Relaxed structures from a DFT study of SiPh(OMe)3 adsorbed on bare α-MoO3(010)

They can include metastable forms and reference structures, such as a clean host or a free molecule. Learned potentials proposed many of the starting structures, and made any amorphous part.

A slab (C9H14Mo18O57Si), relaxed in r2SCAN+rVV10 with the first 27 atoms held:
99
Lattice="11.0355 0 0 0 11.7096 0 0 0 30" pbc="T T F"
O 2.753 3.767 5
O 6.432 3.767 5
O 10.111 3.767 5
O 2.753 7.671 5
O 6.432 7.671 5
O 10.111 7.671 5
O 2.753 11.574 5
O 6.432 11.574 5
O 10.111 11.574 5
Mo 2.754 3.602 6.657
Mo 6.432 3.602 6.657
Mo 10.111 3.602 6.657
Mo 2.754 7.505 6.657
Mo 6.432 7.505 6.657
Mo 10.111 7.505 6.657
Mo 2.754 11.409 6.657
Mo 6.432 11.409 6.657
Mo 10.111 11.409 6.657
O 2.754 1.868 6.876
O 6.432 1.868 6.876
O 10.111 1.868 6.876
O 2.754 5.771 6.876
O 6.432 5.771 6.876
O 10.111 5.771 6.876
O 2.754 9.674 6.876
O 6.432 9.674 6.876
O 10.111 9.674 6.876
O 0.915 3.899 7.193
O 4.593 3.904 7.192
O 8.272 3.899 7.193
O 0.917 7.804 7.191
O 4.593 7.804 7.198
O 8.269 7.804 7.194
O 0.915 11.705 7.198
O 4.592 11.703 7.192
O 8.272 11.705 7.193
O 2.754 3.897 9.028
O 6.433 3.895 9.027
O 10.113 3.894 9.028
O 2.752 7.804 9.037
O 6.432 7.804 9.039
O 10.112 7.801 9.001
O 2.753 11.703 9.045
O 6.434 11.704 9.031
O 10.111 11.704 9.032
O 0.916 2.024 9.347
O 4.591 2.03 9.305
O 8.272 2.025 9.336
O 0.914 5.927 9.332
O 8.271 5.923 9.332
O 4.594 5.927 9.35
O 0.912 9.833 9.36
O 4.593 9.842 9.374
O 8.274 9.836 9.36
Mo 0.913 0.289 9.575
Mo 4.597 0.3 9.568
Mo 8.272 0.291 9.571
Mo 0.916 4.194 9.564
Mo 4.594 4.191 9.561
Mo 8.273 4.19 9.562
Mo 0.909 8.095 9.564
Mo 4.591 8.102 9.575
Mo 8.277 8.097 9.555
O 0.894 0.133 11.235
O 8.275 0.143 11.231
O 4.617 0.195 11.23
O 0.918 4.038 11.223
O 4.596 4.011 11.22
O 8.275 4.029 11.221
O 0.858 7.906 11.219
O 4.581 7.915 11.229
O 8.331 7.897 11.207
H 6.879 6.258 12.391
H 9.138 10.042 13.03
H 5.245 6.034 13.054
H 2.786 11.331 13.103
C 6.312 5.939 13.273
H 6.541 4.892 13.472
H 0.983 9.692 13.524
C 3.028 10.348 13.489
H 5.137 10.727 13.544
O 7.364 9.236 13.639
H 9.275 8.407 13.714
C 2.014 9.429 13.732
C 4.351 10.009 13.748
C 8.77 9.373 13.809
C 2.324 8.174 14.245
C 4.685 8.751 14.261
O 6.677 6.697 14.413
H 1.535 7.455 14.435
C 3.648 7.842 14.51
Si 6.446 8.303 14.611
H 9 9.8 14.788
H 3.877 6.859 14.908
O 6.923 8.614 16.136
H 6.618 6.849 17.191
C 6.412 7.92 17.265
H 5.332 8.071 17.363
H 6.901 8.318 18.154

A slab (C9H14Mo18O57Si), relaxed in r2SCAN+rVV10 with the first 27 atoms held:
99
Lattice="11.0355 0 0 0 11.7096 0 0 0 30" pbc="T T F"
O 2.753 3.767 5
O 6.432 3.767 5
O 10.111 3.767 5
O 2.753 7.671 5
O 6.432 7.671 5
O 10.111 7.671 5
O 2.753 11.574 5
O 6.432 11.574 5
O 10.111 11.574 5
Mo 2.754 3.602 6.657
Mo 6.432 3.602 6.657
Mo 10.111 3.602 6.657
Mo 2.754 7.505 6.657
Mo 6.432 7.505 6.657
Mo 10.111 7.505 6.657
Mo 2.754 11.409 6.657
Mo 6.432 11.409 6.657
Mo 10.111 11.409 6.657
O 2.754 1.868 6.876
O 6.432 1.868 6.876
O 10.111 1.868 6.876
O 2.754 5.771 6.876
O 6.432 5.771 6.876
O 10.111 5.771 6.876
O 2.754 9.674 6.876
O 6.432 9.674 6.876
O 10.111 9.674 6.876
O 0.914 3.898 7.193
O 4.593 3.9 7.192
O 8.272 3.904 7.194
O 0.914 7.804 7.197
O 4.595 7.803 7.191
O 8.274 7.801 7.196
O 0.914 11.705 7.199
O 4.591 11.706 7.194
O 8.272 11.704 7.19
O 2.753 3.894 9.023
O 6.428 3.898 9.02
O 10.111 3.896 9.032
O 2.762 7.801 9.009
O 6.432 7.802 9.028
O 10.114 7.802 9.047
O 2.751 11.703 9.037
O 6.428 11.702 9.024
O 10.11 11.701 9.042
O 0.913 2.023 9.344
O 4.592 2.025 9.338
O 8.272 2.024 9.303
O 0.917 5.926 9.329
O 4.592 5.928 9.343
O 4.593 9.834 9.345
O 8.27 5.929 9.365
O 0.918 9.832 9.365
O 8.271 9.84 9.354
Mo 0.911 0.289 9.576
Mo 4.591 0.29 9.566
Mo 8.265 0.295 9.564
Mo 0.914 4.194 9.563
Mo 4.59 4.193 9.559
Mo 8.268 4.19 9.558
Mo 0.926 8.092 9.562
Mo 4.597 8.098 9.562
Mo 8.274 8.102 9.575
O 0.911 0.139 11.237
O 4.599 0.131 11.225
O 8.234 0.18 11.226
O 0.928 4.036 11.222
O 4.584 4.023 11.218
O 8.244 3.985 11.211
O 0.995 7.899 11.215
O 4.588 7.929 11.221
O 8.248 7.941 11.23
H 6.463 4.895 12.837
H 6.629 6.667 12.874
H 0.562 9.713 13.147
H 10.378 3.214 13.164
H 9.827 11.425 13.359
C 6.342 5.785 13.458
C 10.607 9.428 13.482
C 9.612 10.391 13.602
O 9.603 5.016 13.732
H 5.291 5.879 13.734
H 0.076 7.355 13.691
C 10.333 8.101 13.798
H 8.743 3.121 13.855
C 9.718 3.611 13.936
C 8.344 10.027 14.041
H 7.566 10.776 14.131
C 9.066 7.716 14.248
C 8.078 8.702 14.367
O 7.109 5.668 14.645
Si 8.717 5.961 14.719
H 7.085 8.428 14.711
H 10.145 3.396 14.918
O 9.153 5.602 16.246
H 8.648 7.294 17.349
H 7.478 5.953 17.426
C 8.54 6.204 17.377
H 9.037 5.828 18.271

A slab (C9H14Mo18O57Si), relaxed in r2SCAN+rVV10 with the first 27 atoms held:
99
Lattice="11.0355 0 0 0 11.7096 0 0 0 30" pbc="T T F"
O 2.753 3.767 5
O 6.432 3.767 5
O 10.111 3.767 5
O 2.753 7.671 5
O 6.432 7.671 5
O 10.111 7.671 5
O 2.753 11.574 5
O 6.432 11.574 5
O 10.111 11.574 5
Mo 2.754 3.602 6.657
Mo 6.432 3.602 6.657
Mo 10.111 3.602 6.657
Mo 2.754 7.505 6.657
Mo 6.432 7.505 6.657
Mo 10.111 7.505 6.657
Mo 2.754 11.409 6.657
Mo 6.432 11.409 6.657
Mo 10.111 11.409 6.657
O 2.754 1.868 6.876
O 6.432 1.868 6.876
O 10.111 1.868 6.876
O 2.754 5.771 6.876
O 6.432 5.771 6.876
O 10.111 5.771 6.876
O 2.754 9.674 6.876
O 6.432 9.674 6.876
O 10.111 9.674 6.876
O 4.593 0.002 7.201
O 0.915 3.9 7.194
O 4.593 3.894 7.191
O 8.271 3.9 7.194
O 0.914 7.802 7.191
O 4.593 7.804 7.191
O 8.271 7.803 7.196
O 0.915 11.707 7.193
O 8.271 11.706 7.192
O 2.761 3.898 9.039
O 6.433 3.898 9.03
O 10.105 3.898 9.024
O 2.749 7.798 9.03
O 6.435 7.797 9.033
O 10.11 7.802 9.032
O 2.756 11.706 9.029
O 6.434 11.705 9.018
O 10.107 11.703 9.029
O 0.913 2.024 9.344
O 8.27 2.026 9.342
O 4.593 5.938 9.305
O 8.272 5.929 9.349
O 0.915 9.832 9.318
O 4.594 9.819 9.31
O 8.269 9.831 9.346
O 4.598 2.028 9.417
O 0.913 5.938 9.355
Mo 0.914 0.29 9.562
Mo 4.594 0.284 9.563
Mo 8.269 0.292 9.564
Mo 0.915 4.197 9.56
Mo 4.596 4.207 9.576
Mo 8.273 4.194 9.567
Mo 0.913 8.1 9.567
Mo 4.591 8.091 9.558
Mo 8.271 8.096 9.568
O 4.615 0.027 11.209
O 0.906 0.109 11.218
O 8.257 0.13 11.224
O 0.901 4.021 11.212
O 8.265 4.024 11.227
O 4.628 4.118 11.238
O 4.582 7.941 11.22
O 8.276 7.933 11.228
O 0.91 7.974 11.231
H 5.968 2.292 12.588
O 4.038 2.036 13.199
H 3.089 10.999 13.223
C 5.427 1.883 13.444
H 2.009 6.834 13.486
H 5.688 0.827 13.551
H 10.578 6.651 13.589
C 0.158 5.771 13.739
C 1.544 5.874 13.681
H 3.41 4.831 13.792
H 1.5 10.444 13.79
C 2.33 4.742 13.859
H 9.519 4.455 14.025
C 10.599 4.537 13.984
C 2.342 11.098 14.017
O 1.856 0.721 14.095
C 1.75 3.489 14.096
C 0.354 3.407 14.161
Si 2.837 2.008 14.295
H 5.731 2.417 14.346
H 10.921 2.444 14.328
H 2.791 10.785 14.965
O 3.596 1.96 15.746
H 2.203 1.094 17.03
C 2.873 1.957 16.968
H 2.278 2.87 17.076
H 3.591 1.906 17.786

A slab (C9H14Mo18O57Si), relaxed in r2SCAN+rVV10 with the first 27 atoms held:
99
Lattice="11.0355 0 0 0 11.7096 0 0 0 30" pbc="T T F"
O 2.753 3.767 5
O 6.432 3.767 5
O 10.111 3.767 5
O 2.753 7.671 5
O 6.432 7.671 5
O 10.111 7.671 5
O 2.753 11.574 5
O 6.432 11.574 5
O 10.111 11.574 5
Mo 2.754 3.602 6.657
Mo 6.432 3.602 6.657
Mo 10.111 3.602 6.657
Mo 2.754 7.505 6.657
Mo 6.432 7.505 6.657
Mo 10.111 7.505 6.657
Mo 2.754 11.409 6.657
Mo 6.432 11.409 6.657
Mo 10.111 11.409 6.657
O 2.754 1.868 6.876
O 6.432 1.868 6.876
O 10.111 1.868 6.876
O 2.754 5.771 6.876
O 6.432 5.771 6.876
O 10.111 5.771 6.876
O 2.754 9.674 6.876
O 6.432 9.674 6.876
O 10.111 9.674 6.876
O 0.915 3.899 7.191
O 4.593 3.9 7.194
O 8.271 3.901 7.193
O 0.914 7.806 7.2
O 4.593 7.802 7.191
O 8.273 7.803 7.196
O 0.914 11.703 7.195
O 4.591 11.707 7.193
O 8.273 11.706 7.191
O 2.756 3.896 9.036
O 6.433 3.899 9.03
O 10.108 3.897 9.025
O 2.756 7.801 9.021
O 6.433 7.799 9.026
O 10.109 7.802 9.035
O 2.752 11.705 9.044
O 6.433 11.706 9.005
O 10.107 11.704 9.041
O 0.912 2.034 9.33
O 8.272 2.031 9.334
O 0.915 5.921 9.309
O 4.592 5.929 9.338
O 8.272 5.929 9.344
O 4.596 9.831 9.335
O 4.594 2.032 9.352
O 0.915 9.832 9.391
O 8.269 9.833 9.351
Mo 0.912 0.3 9.579
Mo 4.596 0.294 9.561
Mo 8.265 0.296 9.562
Mo 0.913 4.192 9.559
Mo 4.594 4.194 9.569
Mo 8.272 4.194 9.564
Mo 0.918 8.091 9.561
Mo 4.594 8.098 9.562
Mo 8.27 8.098 9.567
O 4.65 0.111 11.213
O 8.21 0.143 11.221
O 0.899 0.174 11.236
O 4.604 4.045 11.23
O 8.277 4.028 11.223
O 0.898 4.055 11.222
O 0.938 7.859 11.211
O 4.597 7.937 11.222
O 8.252 7.929 11.227
H 10.141 8.306 13.153
H 3.235 3.257 13.284
H 5.43 9.68 13.265
H 1.549 2.729 13.431
O 2.989 1.236 13.452
H 1.437 9.039 13.498
C 10.345 9.313 13.496
H 8.273 9.875 13.56
C 0.623 9.725 13.699
C 9.296 10.192 13.733
H 5.432 11.408 13.679
C 2.569 2.554 13.784
O 3.606 10.406 13.824
C 5.022 10.43 13.945
C 0.91 11.018 14.147
C 9.56 11.479 14.191
Si 2.65 11.62 14.337
C 10.872 0.173 14.401
H 8.744 0.458 14.376
H 0.025 1.181 14.761
H 2.616 2.725 14.862
H 5.324 10.182 14.967
O 2.959 0.35 15.884
H 3.273 10.301 16.955
H 1.612 10.933 17.004
C 2.669 11.214 16.987
H 2.906 0.048 17.901
